Relaxed structures from a DFT study of an adlayer of CH on Al/Co-terminated CoAl(110)

They can include metastable forms and reference structures, such as a clean host or a free molecule. Learned potentials proposed many of the starting structures, and made any amorphous part.

A slab (Al32CCo32H), relaxed in rev-vdW-DF2 with the first 32 atoms held:
66
Lattice="9.8332 0 0 -3.2777 9.2708 0 0 0 22.5" pbc="T T F"
Al 0 0 6
Co 2.458 0 6
Al 4.917 0 6
Co 7.375 0 6
Co -0.819 2.318 6
Al 1.639 2.318 6
Co 4.097 2.318 6
Al 6.555 2.318 6
Al -1.639 4.635 6
Co 0.819 4.635 6
Al 3.278 4.635 6
Co 5.736 4.635 6
Co -2.458 6.953 6
Al 0 6.953 6
Co 2.458 6.953 6
Al 4.917 6.953 6
Co 0.819 1.159 8.007
Al 3.278 1.159 8.007
Co 5.736 1.159 8.007
Al 8.194 1.159 8.007
Al 0 3.477 8.007
Co 2.458 3.477 8.007
Al 4.917 3.477 8.007
Co 7.375 3.477 8.007
Co -0.819 5.794 8.007
Al 1.639 5.794 8.007
Co 4.097 5.794 8.007
Al 6.555 5.794 8.007
Al -1.639 8.112 8.007
Co 0.819 8.112 8.007
Al 3.278 8.112 8.007
Co 5.736 8.112 8.007
Al 0.006 0.008 10.007
Co 2.453 0 10.001
Al 4.912 0.003 10.019
Co -0.817 2.313 10.001
Al 1.639 2.317 10.024
Co 4.095 2.322 10.001
Al 6.555 2.318 10.011
Al -1.635 4.632 10.019
Co 0.825 4.634 10.001
Al 3.271 4.626 10.006
Co 5.725 4.645 10.014
Co 2.471 6.946 10.013
Al 0 6.953 10.011
Al 4.917 6.953 9.99
Co 7.362 6.96 10.013
Co 4.107 9.261 10.014
Co 0.806 1.14 11.945
Co 5.737 1.178 11.937
Co 2.471 3.495 11.946
Co 7.373 3.457 11.937
Co -0.802 5.801 11.937
Co 0.801 8.104 11.937
Co 4.144 5.86 12.007
Co 5.687 8.044 12.008
Al 3.279 1.158 12.132
Al -0.002 3.477 12.132
Al 8.185 1.146 12.155
Al 4.925 3.491 12.157
Al 6.621 5.748 12.158
Al 1.649 5.807 12.156
Al -1.649 8.099 12.155
Al 3.212 8.159 12.157
C 4.913 6.954 13.249
H 4.913 6.957 14.35

A slab (Al32CCo32H), relaxed in rev-vdW-DF2 with the first 32 atoms held:
66
Lattice="9.8332 0 0 -3.2777 9.2708 0 0 0 22.5" pbc="T T F"
Al 0 0 6
Co 2.458 0 6
Al 4.917 0 6
Co 7.375 0 6
Co -0.819 2.318 6
Al 1.639 2.318 6
Co 4.097 2.318 6
Al 6.555 2.318 6
Al -1.639 4.635 6
Co 0.819 4.635 6
Al 3.278 4.635 6
Co 5.736 4.635 6
Co -2.458 6.953 6
Al 0 6.953 6
Co 2.458 6.953 6
Al 4.917 6.953 6
Co 0.819 1.159 8.007
Al 3.278 1.159 8.007
Co 5.736 1.159 8.007
Al 8.194 1.159 8.007
Al 0 3.477 8.007
Co 2.458 3.477 8.007
Al 4.917 3.477 8.007
Co 7.375 3.477 8.007
Co -0.819 5.794 8.007
Al 1.639 5.794 8.007
Co 4.097 5.794 8.007
Al 6.555 5.794 8.007
Al -1.639 8.112 8.007
Co 0.819 8.112 8.007
Al 3.278 8.112 8.007
Co 5.736 8.112 8.007
Co 2.458 0 10.007
Co 7.375 0 9.979
Al 9.823 0.016 10.047
Co -0.802 2.343 9.98
Al 1.66 2.324 9.999
Co 4.136 2.29 10.024
Al 6.574 2.314 10.047
Co 0.819 4.635 9.991
Al 3.279 4.614 9.998
Co 5.736 4.636 10.007
Al -1.639 4.657 9.998
Al -0.021 6.947 9.998
Co 2.441 6.928 9.981
Al 4.898 6.957 10.047
Co 7.336 6.981 10.024
Al 1.649 9.254 10.047
Co 0.913 1.219 11.931
Co 2.505 3.443 11.935
Co 7.4 3.586 11.931
Co 4.072 5.685 11.931
Co -0.867 5.828 11.935
Co 0.724 8.052 11.931
Co 5.917 1.031 12.048
Co 5.555 8.241 12.048
Al 3.351 1.132 12.142
Al 8.372 1.412 12.105
Al 4.966 3.416 12.142
Al 6.506 5.855 12.143
Al 3.099 7.859 12.105
Al -1.713 8.139 12.143
Al 0.048 3.545 12.154
Al 1.591 5.726 12.155
C 7.374 0 13.027
H 7.375 0 14.13

A slab (Al32C4Co32H4), relaxed in rev-vdW-DF2 with the first 32 atoms held:
72
Lattice="9.8332 0 0 -3.2777 9.2708 0 0 0 22.5" pbc="T T F"
Al 0 0 6
Co 2.458 0 6
Al 4.917 0 6
Co 7.375 0 6
Co -0.819 2.318 6
Al 1.639 2.318 6
Co 4.097 2.318 6
Al 6.555 2.318 6
Al -1.639 4.635 6
Co 0.819 4.635 6
Al 3.278 4.635 6
Co 5.736 4.635 6
Co -2.458 6.953 6
Al 0 6.953 6
Co 2.458 6.953 6
Al 4.917 6.953 6
Co 0.819 1.159 8.007
Al 3.278 1.159 8.007
Co 5.736 1.159 8.007
Al 8.194 1.159 8.007
Al 0 3.477 8.007
Co 2.458 3.477 8.007
Al 4.917 3.477 8.007
Co 7.375 3.477 8.007
Co -0.819 5.794 8.007
Al 1.639 5.794 8.007
Co 4.097 5.794 8.007
Al 6.555 5.794 8.007
Al -1.639 8.112 8.007
Co 0.819 8.112 8.007
Al 3.278 8.112 8.007
Co 5.736 8.112 8.007
Al 0 0 9.997
Al 4.917 0 9.983
Co 7.377 0.004 10.036
Al 1.639 2.318 9.983
Co 4.1 2.321 10.036
Al 6.555 2.318 9.997
Co 9.011 2.314 10.036
Al -1.639 4.635 9.983
Co 0.822 4.639 10.036
Al 3.278 4.635 9.997
Co 5.734 4.632 10.036
Co 2.456 6.95 10.036
Co -2.456 6.957 10.036
Al 0 6.953 9.997
Al 4.917 6.953 9.983
Co -0.822 9.267 10.036
Co 5.695 1.101 12.012
Co 0.861 1.217 12.012
Co 2.417 3.418 12.012
Co 7.416 3.535 12.012
Co -0.861 5.736 12.012
Co 4.139 5.853 12.012
Co 5.694 8.053 12.012
Co 0.861 8.17 12.012
Al 3.278 1.159 12.134
Al 8.194 1.159 12.127
Al 0 3.477 12.134
Al 4.917 3.477 12.127
Al 1.639 5.794 12.127
Al 6.555 5.794 12.133
Al -1.639 8.112 12.127
Al 3.278 8.112 12.134
C 4.917 0 13.26
C 1.638 2.318 13.26
C -1.639 4.636 13.26
C 4.916 6.954 13.26
H 4.916 0 14.362
H 1.638 2.318 14.362
H -1.638 4.636 14.362
H 4.916 6.954 14.362

A slab (Al32C4Co32H4), relaxed in rev-vdW-DF2 with the first 32 atoms held:
72
Lattice="9.8332 0 0 -3.2777 9.2708 0 0 0 22.5" pbc="T T F"
Al 0 0 6
Co 2.458 0 6
Al 4.917 0 6
Co 7.375 0 6
Co -0.819 2.318 6
Al 1.639 2.318 6
Co 4.097 2.318 6
Al 6.555 2.318 6
Al -1.639 4.635 6
Co 0.819 4.635 6
Al 3.278 4.635 6
Co 5.736 4.635 6
Co -2.458 6.953 6
Al 0 6.953 6
Co 2.458 6.953 6
Al 4.917 6.953 6
Co 0.819 1.159 8.007
Al 3.278 1.159 8.007
Co 5.736 1.159 8.007
Al 8.194 1.159 8.007
Al 0 3.477 8.007
Co 2.458 3.477 8.007
Al 4.917 3.477 8.007
Co 7.375 3.477 8.007
Co -0.819 5.794 8.007
Al 1.639 5.794 8.007
Co 4.097 5.794 8.007
Al 6.555 5.794 8.007
Al -1.639 8.112 8.007
Co 0.819 8.112 8.007
Al 3.278 8.112 8.007
Co 5.736 8.112 8.007
Al 0 0 10
Co 2.459 0 10.035
Al 4.917 0 10
Co 7.375 0 10.035
Co -0.82 2.318 10.035
Al 1.639 2.317 9.982
Co 4.097 2.318 10.035
Al 6.555 2.317 9.982
Al -1.639 4.636 10
Co 0.819 4.636 10.035
Al 3.278 4.635 10
Co 5.736 4.635 10.035
Co -2.458 6.953 10.035
Al 0 6.953 9.982
Co 2.459 6.953 10.035
Al 4.917 6.954 9.982
Co 0.884 1.25 12.013
Co 5.801 1.25 12.013
Co 2.393 3.384 12.013
Co 7.31 3.385 12.013
Co -0.755 5.886 12.013
Co 4.162 5.886 12.013
Co 0.755 8.02 12.013
Co 5.672 8.021 12.013
Al 3.353 1.106 12.13
Al 8.269 1.107 12.13
Al -0.074 3.529 12.13
Al 4.842 3.529 12.13
Al 1.713 5.741 12.13
Al 6.629 5.742 12.131
Al -1.712 8.165 12.131
Al 3.204 8.164 12.13
C 1.641 2.316 13.28
C 6.556 2.317 13.28
C 0.002 6.951 13.28
C 4.918 6.953 13.28
H 1.643 2.315 14.383
H 6.557 2.317 14.382
H 0.004 6.95 14.383
H 4.919 6.951 14.382

A slab (Al32C4Co32H4), relaxed in rev-vdW-DF2 with the first 32 atoms held:
72
Lattice="9.8332 0 0 -3.2777 9.2708 0 0 0 22.5" pbc="T T F"
Al 0 0 6
Co 2.458 0 6
Al 4.917 0 6
Co 7.375 0 6
Co -0.819 2.318 6
Al 1.639 2.318 6
Co 4.097 2.318 6
Al 6.555 2.318 6
Al -1.639 4.635 6
Co 0.819 4.635 6
Al 3.278 4.635 6
Co 5.736 4.635 6
Co -2.458 6.953 6
Al 0 6.953 6
Co 2.458 6.953 6
Al 4.917 6.953 6
Co 0.819 1.159 8.007
Al 3.278 1.159 8.007
Co 5.736 1.159 8.007
Al 8.194 1.159 8.007
Al 0 3.477 8.007
Co 2.458 3.477 8.007
Al 4.917 3.477 8.007
Co 7.375 3.477 8.007
Co -0.819 5.794 8.007
Al 1.639 5.794 8.007
Co 4.097 5.794 8.007
Al 6.555 5.794 8.007
Al -1.639 8.112 8.007
Co 0.819 8.112 8.007
Al 3.278 8.112 8.007
Co 5.736 8.112 8.007
Al 4.921 0.007 9.974
Co 7.375 0 10.032
Co -0.799 2.305 10.022
Al 1.64 2.317 10.002
Co 4.097 2.318 10.032
Al 6.567 2.335 10.004
Co 0.816 4.633 10.037
Al 3.275 4.637 9.983
Al 8.183 4.62 9.985
Co 5.717 4.651 10.022
Al -0.006 6.945 9.974
Co 7.374 6.949 10.037
Al 4.916 6.954 10.002
Al -3.275 9.269 9.983
Co 2.446 6.963 10.057
Co -0.806 9.263 10.057
Co 7.398 3.51 11.926
Co 0.767 1.073 12.02
Co 5.685 1.086 11.995
Co 2.518 3.556 12.008
Co 4.033 5.716 12.02
Co -0.805 5.814 11.989
Co 5.791 8.195 12.008
Al 3.22 1.22 12.134
Al 8.13 1.215 12.14
Al 4.99 3.434 12.14
Al 0.014 3.459 12.132
Al 1.613 5.802 12.144
Al 6.534 5.802 12.132
Al -1.623 8.091 12.144
Co 0.843 8.146 12.09
Al 3.355 8.078 12.134
C -0.025 6.918 13.231
C 4.945 0.041 13.269
C 3.274 4.624 13.278
C 6.547 9.263 13.278
H -0.021 6.924 14.333
H 4.935 0.027 14.372
H 9.81 0 14.38
H 3.286 4.613 14.38

A slab (Al32C4Co32H4), relaxed in rev-vdW-DF2 with the first 32 atoms held:
72
Lattice="9.8332 0 0 -3.2777 9.2708 0 0 0 22.5" pbc="T T F"
Al 0 0 6
Co 2.458 0 6
Al 4.917 0 6
Co 7.375 0 6
Co -0.819 2.318 6
Al 1.639 2.318 6
Co 4.097 2.318 6
Al 6.555 2.318 6
Al -1.639 4.635 6
Co 0.819 4.635 6
Al 3.278 4.635 6
Co 5.736 4.635 6
Co -2.458 6.953 6
Al 0 6.953 6
Co 2.458 6.953 6
Al 4.917 6.953 6
Co 0.819 1.159 8.007
Al 3.278 1.159 8.007
Co 5.736 1.159 8.007
Al 8.194 1.159 8.007
Al 0 3.477 8.007
Co 2.458 3.477 8.007
Al 4.917 3.477 8.007
Co 7.375 3.477 8.007
Co -0.819 5.794 8.007
Al 1.639 5.794 8.007
Co 4.097 5.794 8.007
Al 6.555 5.794 8.007
Al -1.639 8.112 8.007
Co 0.819 8.112 8.007
Al 3.278 8.112 8.007
Co 5.736 8.112 8.007
Co 7.339 0.022 10.041
Al 9.809 0 9.986
Al 1.639 2.318 9.984
Al 6.555 2.318 10.009
Co 0.84 4.64 10.024
Al 3.302 4.635 9.986
Co 5.772 4.613 10.041
Al -1.621 4.66 9.986
Co 2.446 6.946 10.014
Co -2.446 6.96 10.014
Al 0 6.953 9.965
Al 4.917 6.953 10.025
Al 1.621 9.246 9.986
Co -0.84 9.267 10.024
Co 4.114 2.304 10.053
Co 8.997 2.332 10.053
Co 4.083 5.723 11.932
Co 5.751 8.183 11.932
Co 0.818 1.216 12.01
Co 2.461 3.418 12.01
Co -0.802 5.817 12.002
Co 0.803 8.088 12.002
Co 5.607 0.959 12.09
Al 3.233 1.12 12.114
Al 0.047 3.514 12.114
Co 7.506 3.675 12.09
Al 6.495 5.895 12.143
Al 3.34 8.01 12.144
Al 8.15 1.186 12.152
Al 4.962 3.449 12.152
Al 1.661 5.784 12.164
Al -1.66 8.121 12.163
C 6.556 2.317 13.064
C 1.64 2.317 13.236
C -1.546 4.781 13.29
C 1.548 9.124 13.29
H 6.555 2.318 14.169
H 1.639 2.317 14.337
H -1.531 4.83 14.393
H 1.532 9.076 14.393

A slab (Al32C6Co32H6), relaxed in rev-vdW-DF2 with the first 32 atoms held:
76
Lattice="9.8332 0 0 -3.2777 9.2708 0 0 0 22.5" pbc="T T F"
Al 0 0 6
Co 2.458 0 6
Al 4.917 0 6
Co 7.375 0 6
Co -0.819 2.318 6
Al 1.639 2.318 6
Co 4.097 2.318 6
Al 6.555 2.318 6
Al -1.639 4.635 6
Co 0.819 4.635 6
Al 3.278 4.635 6
Co 5.736 4.635 6
Co -2.458 6.953 6
Al 0 6.953 6
Co 2.458 6.953 6
Al 4.917 6.953 6
Co 0.819 1.159 8.007
Al 3.278 1.159 8.007
Co 5.736 1.159 8.007
Al 8.194 1.159 8.007
Al 0 3.477 8.007
Co 2.458 3.477 8.007
Al 4.917 3.477 8.007
Co 7.375 3.477 8.007
Co -0.819 5.794 8.007
Al 1.639 5.794 8.007
Co 4.097 5.794 8.007
Al 6.555 5.794 8.007
Al -1.639 8.112 8.007
Co 0.819 8.112 8.007
Al 3.278 8.112 8.007
Co 5.736 8.112 8.007
Al 0.001 0 9.964
Co 2.459 0 10.014
Al 4.917 0 9.964
Co 7.375 0 10.014
Al 1.607 2.306 9.99
Co 4.06 2.328 10.044
Al 6.523 2.305 9.991
Co 8.976 2.328 10.043
Al -1.638 4.635 10.002
Al 3.278 4.635 10.003
Co -2.42 6.942 10.043
Co 2.496 6.942 10.043
Al 0.033 6.965 9.991
Al 4.949 6.965 9.991
Co 0.82 4.635 10.078
Co 5.737 4.635 10.078
Co 0.784 1.17 11.997
Co 5.7 1.17 11.997
Co 0.857 8.1 11.997
Co 5.774 8.099 11.997
Al 3.286 1.089 12.125
Al 8.203 1.089 12.125
Co 2.261 3.28 12.103
Co 7.178 3.28 12.103
Al -0.151 3.511 12.124
Al 4.765 3.511 12.125
Al 1.793 5.758 12.124
Al 6.71 5.758 12.124
Co -0.62 5.99 12.103
Co 4.296 5.989 12.103
Al -1.645 8.181 12.126
Al 3.272 8.18 12.125
C -1.638 4.635 13.075
C 3.279 4.635 13.076
C 1.438 2.229 13.309
C 6.354 2.23 13.309
C 0.203 7.04 13.31
C 5.122 7.039 13.309
H -1.637 4.635 14.18
H 3.279 4.635 14.18
H 1.389 2.193 14.411
H 6.305 2.194 14.412
H 0.252 7.076 14.412
H 5.17 7.074 14.411

A slab (Al32C6Co32H6), relaxed in rev-vdW-DF2 with the first 32 atoms held:
76
Lattice="9.8332 0 0 -3.2777 9.2708 0 0 0 22.5" pbc="T T F"
Al 0 0 6
Co 2.458 0 6
Al 4.917 0 6
Co 7.375 0 6
Co -0.819 2.318 6
Al 1.639 2.318 6
Co 4.097 2.318 6
Al 6.555 2.318 6
Al -1.639 4.635 6
Co 0.819 4.635 6
Al 3.278 4.635 6
Co 5.736 4.635 6
Co -2.458 6.953 6
Al 0 6.953 6
Co 2.458 6.953 6
Al 4.917 6.953 6
Co 0.819 1.159 8.007
Al 3.278 1.159 8.007
Co 5.736 1.159 8.007
Al 8.194 1.159 8.007
Al 0 3.477 8.007
Co 2.458 3.477 8.007
Al 4.917 3.477 8.007
Co 7.375 3.477 8.007
Co -0.819 5.794 8.007
Al 1.639 5.794 8.007
Co 4.097 5.794 8.007
Al 6.555 5.794 8.007
Al -1.639 8.112 8.007
Co 0.819 8.112 8.007
Al 3.278 8.112 8.007
Co 5.736 8.112 8.007
Co 7.35 0.032 10.048
Al 9.816 0.012 9.959
Al 1.619 2.292 9.984
Al 6.535 2.332 10.005
Co 8.975 2.33 10.048
Co 0.859 4.622 10.048
Al 3.299 4.621 10.005
Al -1.619 4.661 9.984
Al 0.018 6.94 9.959
Co 2.484 6.92 10.048
Co -2.442 6.976 10.019
Al 4.934 6.98 9.984
Co -0.835 9.248 10.019
Al 1.622 9.243 9.984
Co 4.093 2.311 10.078
Co 5.741 4.642 10.078
Co 0.764 1.146 12.004
Co -0.762 5.806 12.004
Co 0.828 8.054 12.004
Co 5.729 8.169 12.004
Co 5.582 0.999 12.092
Al 3.208 1.059 12.11
Al 8.123 1.209 12.149
Co 2.361 3.276 12.092
Al 0.001 3.476 12.107
Al 4.917 3.476 12.143
Co 7.474 3.675 12.092
Al 1.712 5.743 12.149
Al 6.627 5.893 12.11
Co 4.254 5.953 12.092
Al -1.638 8.111 12.145
Al 3.279 8.111 12.107
C 6.497 2.359 13.08
C 3.339 4.592 13.08
C 1.54 2.182 13.286
C -1.536 4.768 13.286
C 5.012 7.091 13.286
C 1.547 9.13 13.286
H 6.508 2.351 14.186
H 3.328 4.6 14.186
H 1.51 2.143 14.388
H -1.504 4.806 14.388
H 5.038 7.133 14.388
H 1.522 9.088 14.388

A slab (Al32C6Co32H6), relaxed in rev-vdW-DF2 with the first 32 atoms held:
76
Lattice="9.8332 0 0 -3.2777 9.2708 0 0 0 22.5" pbc="T T F"
Al 0 0 6
Co 2.458 0 6
Al 4.917 0 6
Co 7.375 0 6
Co -0.819 2.318 6
Al 1.639 2.318 6
Co 4.097 2.318 6
Al 6.555 2.318 6
Al -1.639 4.635 6
Co 0.819 4.635 6
Al 3.278 4.635 6
Co 5.736 4.635 6
Co -2.458 6.953 6
Al 0 6.953 6
Co 2.458 6.953 6
Al 4.917 6.953 6
Co 0.819 1.159 8.007
Al 3.278 1.159 8.007
Co 5.736 1.159 8.007
Al 8.194 1.159 8.007
Al 0 3.477 8.007
Co 2.458 3.477 8.007
Al 4.917 3.477 8.007
Co 7.375 3.477 8.007
Co -0.819 5.794 8.007
Al 1.639 5.794 8.007
Co 4.097 5.794 8.007
Al 6.555 5.794 8.007
Al -1.639 8.112 8.007
Co 0.819 8.112 8.007
Al 3.278 8.112 8.007
Co 5.736 8.112 8.007
Co 7.357 0.014 10.038
Al 9.829 0.005 9.968
Al 1.615 2.302 9.986
Al 6.533 2.314 9.968
Co 8.979 2.336 10.043
Al 3.287 4.633 10.011
Al -1.619 4.658 10.015
Al 0.016 6.944 9.957
Co -2.438 6.963 10.029
Al 4.942 6.965 9.987
Co -0.822 9.257 10.02
Al 1.632 9.258 9.965
Co 4.086 2.316 10.069
Co 0.846 4.628 10.066
Co 5.747 4.633 10.081
Co 2.483 6.935 10.05
Co 0.791 1.171 11.998
Co -0.634 5.957 12.047
Co 0.879 8.117 11.985
Co 5.762 8.108 11.999
Al 3.237 1.096 12.104
Co 5.676 1.127 12.08
Al 8.221 1.103 12.131
Co 2.289 3.276 12.104
Co 7.204 3.299 12.085
Al -0.115 3.505 12.099
Al 4.783 3.522 12.141
Al 6.703 5.782 12.095
Co 4.302 5.978 12.106
Al 3.31 8.137 12.111
Al -1.634 8.157 12.142
Al 1.77 5.766 12.152
C -1.614 4.653 13.026
C 3.291 4.63 13.085
C 1.466 2.22 13.311
C 6.373 2.314 13.32
C 5.096 7.052 13.312
C 1.599 9.187 13.255
H -1.594 4.686 14.133
H 3.276 4.641 14.189
H 1.423 2.191 14.414
H 6.345 2.294 14.423
H 5.146 7.078 14.415
H 1.584 9.173 14.356

A slab (Al32C6Co32H6), relaxed in rev-vdW-DF2 with the first 32 atoms held:
76
Lattice="9.8332 0 0 -3.2777 9.2708 0 0 0 22.5" pbc="T T F"
Al 0 0 6
Co 2.458 0 6
Al 4.917 0 6
Co 7.375 0 6
Co -0.819 2.318 6
Al 1.639 2.318 6
Co 4.097 2.318 6
Al 6.555 2.318 6
Al -1.639 4.635 6
Co 0.819 4.635 6
Al 3.278 4.635 6
Co 5.736 4.635 6
Co -2.458 6.953 6
Al 0 6.953 6
Co 2.458 6.953 6
Al 4.917 6.953 6
Co 0.819 1.159 8.007
Al 3.278 1.159 8.007
Co 5.736 1.159 8.007
Al 8.194 1.159 8.007
Al 0 3.477 8.007
Co 2.458 3.477 8.007
Al 4.917 3.477 8.007
Co 7.375 3.477 8.007
Co -0.819 5.794 8.007
Al 1.639 5.794 8.007
Co 4.097 5.794 8.007
Al 6.555 5.794 8.007
Al -1.639 8.112 8.007
Co 0.819 8.112 8.007
Al 3.278 8.112 8.007
Co 5.736 8.112 8.007
Al 3.278 4.636 9.949
Al 0 0 9.994
Al 4.916 0 9.999
Al 1.65 2.333 9.956
Al 6.567 2.309 9.98
Al -1.639 4.636 9.999
Al 4.906 6.938 9.956
Al -0.012 6.962 9.979
Co 2.445 0.011 10.059
Co -0.805 2.309 10.059
Co 4.097 2.326 10.056
Co 0.827 4.638 10.056
Co 5.728 4.633 10.056
Co 2.458 6.945 10.056
Co 7.36 6.962 10.059
Co 4.111 9.26 10.059
Co 5.826 1.231 12.017
Co 0.969 1.371 12.048
Co 7.338 3.368 12.017
Co -0.782 5.902 12.017
Co 5.586 7.9 12.048
Co 0.729 8.041 12.017
Al 3.382 1.125 12.118
Al 8.301 1.083 12.145
Co 2.489 3.52 12.068
Al -0.068 3.564 12.116
Al 6.622 5.707 12.118
Co 4.066 5.75 12.068
Al 3.173 8.147 12.117
Al -1.745 8.187 12.145
Al 4.933 3.465 12.152
Al 1.621 5.807 12.152
C 0 0 13.061
C 6.649 2.251 13.291
C 1.698 2.396 13.299
C 3.276 4.637 13.296
C 4.863 6.872 13.299
C -0.093 7.019 13.291
H 0.001 0.001 14.165
H 6.669 2.238 14.393
H 1.715 2.419 14.402
H 3.277 4.636 14.397
H 4.847 6.848 14.402
H -0.114 7.034 14.393

A slab (Al32C8Co32H8), relaxed in rev-vdW-DF2 with the first 32 atoms held:
80
Lattice="9.8332 0 0 -3.2777 9.2708 0 0 0 22.5" pbc="T T F"
Al 0 0 6
Co 2.458 0 6
Al 4.917 0 6
Co 7.375 0 6
Co -0.819 2.318 6
Al 1.639 2.318 6
Co 4.097 2.318 6
Al 6.555 2.318 6
Al -1.639 4.635 6
Co 0.819 4.635 6
Al 3.278 4.635 6
Co 5.736 4.635 6
Co -2.458 6.953 6
Al 0 6.953 6
Co 2.458 6.953 6
Al 4.917 6.953 6
Co 0.819 1.159 8.007
Al 3.278 1.159 8.007
Co 5.736 1.159 8.007
Al 8.194 1.159 8.007
Al 0 3.477 8.007
Co 2.458 3.477 8.007
Al 4.917 3.477 8.007
Co 7.375 3.477 8.007
Co -0.819 5.794 8.007
Al 1.639 5.794 8.007
Co 4.097 5.794 8.007
Al 6.555 5.794 8.007
Al -1.639 8.112 8.007
Co 0.819 8.112 8.007
Al 3.278 8.112 8.007
Co 5.736 8.112 8.007
Al 0 0 9.956
Al 4.917 0 9.956
Al 1.622 2.312 9.96
Al 6.538 2.312 9.96
Al -1.639 4.635 9.994
Al 3.278 4.635 9.994
Al 0.018 6.959 9.96
Al 4.934 6.959 9.96
Co 2.459 0 10.069
Co 7.376 0 10.069
Co 4.089 2.32 10.075
Co 9.005 2.32 10.075
Co 0.82 4.635 10.081
Co 5.736 4.635 10.081
Co -2.449 6.95 10.074
Co 2.467 6.95 10.075
Co 0.765 1.136 12.085
Al 3.248 1.136 12.122
Co 5.682 1.137 12.085
Al 8.165 1.136 12.123
Co 2.279 3.299 12.064
Co 7.195 3.299 12.064
Al -0.143 3.529 12.137
Al 4.773 3.53 12.137
Al 1.782 5.742 12.138
Al 6.699 5.742 12.138
Co -0.64 5.972 12.064
Co 4.277 5.972 12.064
Al -1.609 8.135 12.12
Co 0.874 8.134 12.085
Al 3.308 8.135 12.12
Co 5.791 8.133 12.085
C -1.639 4.636 13.085
C 3.278 4.636 13.085
C 4.916 0 13.305
C 9.829 0.003 13.305
C 1.448 2.342 13.316
C 6.361 2.345 13.316
C 0.192 6.927 13.315
C 5.112 6.925 13.316
H -1.64 4.636 14.189
H 3.279 4.636 14.189
H 4.915 0 14.406
H 9.828 0.002 14.406
H 1.41 2.333 14.419
H 6.323 2.335 14.419
H 0.227 6.937 14.418
H 5.148 6.935 14.418

A slab (Al32C8Co32H8), relaxed in rev-vdW-DF2 with the first 32 atoms held:
80
Lattice="9.8332 0 0 -3.2777 9.2708 0 0 0 22.5" pbc="T T F"
Al 0 0 6
Co 2.458 0 6
Al 4.917 0 6
Co 7.375 0 6
Co -0.819 2.318 6
Al 1.639 2.318 6
Co 4.097 2.318 6
Al 6.555 2.318 6
Al -1.639 4.635 6
Co 0.819 4.635 6
Al 3.278 4.635 6
Co 5.736 4.635 6
Co -2.458 6.953 6
Al 0 6.953 6
Co 2.458 6.953 6
Al 4.917 6.953 6
Co 0.819 1.159 8.007
Al 3.278 1.159 8.007
Co 5.736 1.159 8.007
Al 8.194 1.159 8.007
Al 0 3.477 8.007
Co 2.458 3.477 8.007
Al 4.917 3.477 8.007
Co 7.375 3.477 8.007
Co -0.819 5.794 8.007
Al 1.639 5.794 8.007
Co 4.097 5.794 8.007
Al 6.555 5.794 8.007
Al -1.639 8.112 8.007
Co 0.819 8.112 8.007
Al 3.278 8.112 8.007
Co 5.736 8.112 8.007
Al 0 0 9.96
Al 4.917 0 9.96
Al 1.639 2.318 9.96
Al 6.555 2.318 9.96
Al -1.639 4.636 9.96
Al 3.278 4.635 9.96
Al 0 6.953 9.96
Al 4.916 6.953 9.96
Co 2.458 0 10.082
Co 7.375 0 10.082
Co -0.82 2.318 10.082
Co 4.097 2.318 10.082
Co 0.819 4.636 10.082
Co 5.736 4.635 10.082
Co -2.458 6.953 10.082
Co 2.458 6.953 10.082
Co 0.82 1.159 12.066
Al 3.278 1.158 12.143
Co 5.736 1.158 12.065
Al 8.194 1.16 12.144
Al 0 3.477 12.143
Co 2.458 3.475 12.065
Al 4.917 3.476 12.144
Co 7.376 3.478 12.066
Co -0.82 5.794 12.065
Al 1.639 5.794 12.144
Co 4.096 5.793 12.065
Al 6.554 5.796 12.144
Al -1.638 8.112 12.143
Co 0.82 8.112 12.066
Al 3.279 8.111 12.144
Co 5.738 8.114 12.065
C -0.001 0.001 13.245
C 1.639 2.318 13.245
C 6.555 2.317 13.243
C -1.637 4.635 13.245
C 3.277 4.635 13.244
C 0 6.952 13.244
C 4.917 6.954 13.242
C 1.642 9.269 13.244
H -0.001 0.001 14.348
H 1.638 2.318 14.348
H 6.556 2.317 14.346
H -1.638 4.635 14.348
H 3.277 4.636 14.347
H 0.001 6.952 14.347
H 4.916 6.954 14.345
H 1.641 9.268 14.347

A slab (Al32C9Co32H9), relaxed in rev-vdW-DF2 with the first 32 atoms held:
82
Lattice="9.8332 0 0 -3.2777 9.2708 0 0 0 22.5" pbc="T T F"
Al 0 0 6
Co 2.458 0 6
Al 4.917 0 6
Co 7.375 0 6
Co -0.819 2.318 6
Al 1.639 2.318 6
Co 4.097 2.318 6
Al 6.555 2.318 6
Al -1.639 4.635 6
Co 0.819 4.635 6
Al 3.278 4.635 6
Co 5.736 4.635 6
Co -2.458 6.953 6
Al 0 6.953 6
Co 2.458 6.953 6
Al 4.917 6.953 6
Co 0.819 1.159 8.007
Al 3.278 1.159 8.007
Co 5.736 1.159 8.007
Al 8.194 1.159 8.007
Al 0 3.477 8.007
Co 2.458 3.477 8.007
Al 4.917 3.477 8.007
Co 7.375 3.477 8.007
Co -0.819 5.794 8.007
Al 1.639 5.794 8.007
Co 4.097 5.794 8.007
Al 6.555 5.794 8.007
Al -1.639 8.112 8.007
Co 0.819 8.112 8.007
Al 3.278 8.112 8.007
Co 5.736 8.112 8.007
Al 4.918 0.004 9.949
Al 1.627 2.312 9.945
Al 0.011 6.959 9.946
Al 6.553 9.267 9.95
Co 2.458 0 10.05
Al 6.552 2.331 10
Al 3.289 4.643 9.999
Al 8.183 4.628 9.999
Al 4.92 6.94 10
Co 7.375 0 10.079
Co 4.091 2.319 10.052
Co 9.003 2.312 10.086
Co 0.819 4.635 10.078
Co 5.736 4.636 10.056
Co -2.452 6.952 10.052
Co 2.469 6.959 10.087
Co 2.345 3.34 12.038
Co -0.707 5.931 12.038
Co 0.822 1.142 12.056
Al 3.245 1.118 12.124
Co 5.656 1.128 12.053
Al 8.203 1.15 12.121
Al -0.071 3.48 12.099
Al 1.71 5.79 12.099
Co 0.817 8.13 12.056
Al 3.269 8.123 12.119
Co 5.815 8.143 12.054
Al -1.607 8.153 12.124
Al 4.705 3.335 12.203
Co 7.161 3.493 12.179
Co 4.31 5.778 12.18
Al 6.766 5.935 12.202
C -1.401 4.55 13.153
C 5.735 4.636 13.206
C 3.039 4.721 13.154
C 9.81 0.03 13.266
C 6.802 2.004 13.27
C 1.469 2.362 13.275
C 0.169 6.908 13.276
C 4.667 7.269 13.27
C 1.662 9.242 13.266
H -1.501 4.648 14.245
H 3.136 4.62 14.247
H 5.736 4.637 14.306
H 9.764 0.071 14.366
H 6.648 2.06 14.359
H 1.435 2.382 14.377
H 0.204 6.889 14.377
H 4.818 7.217 14.359
H 1.709 9.201 14.366
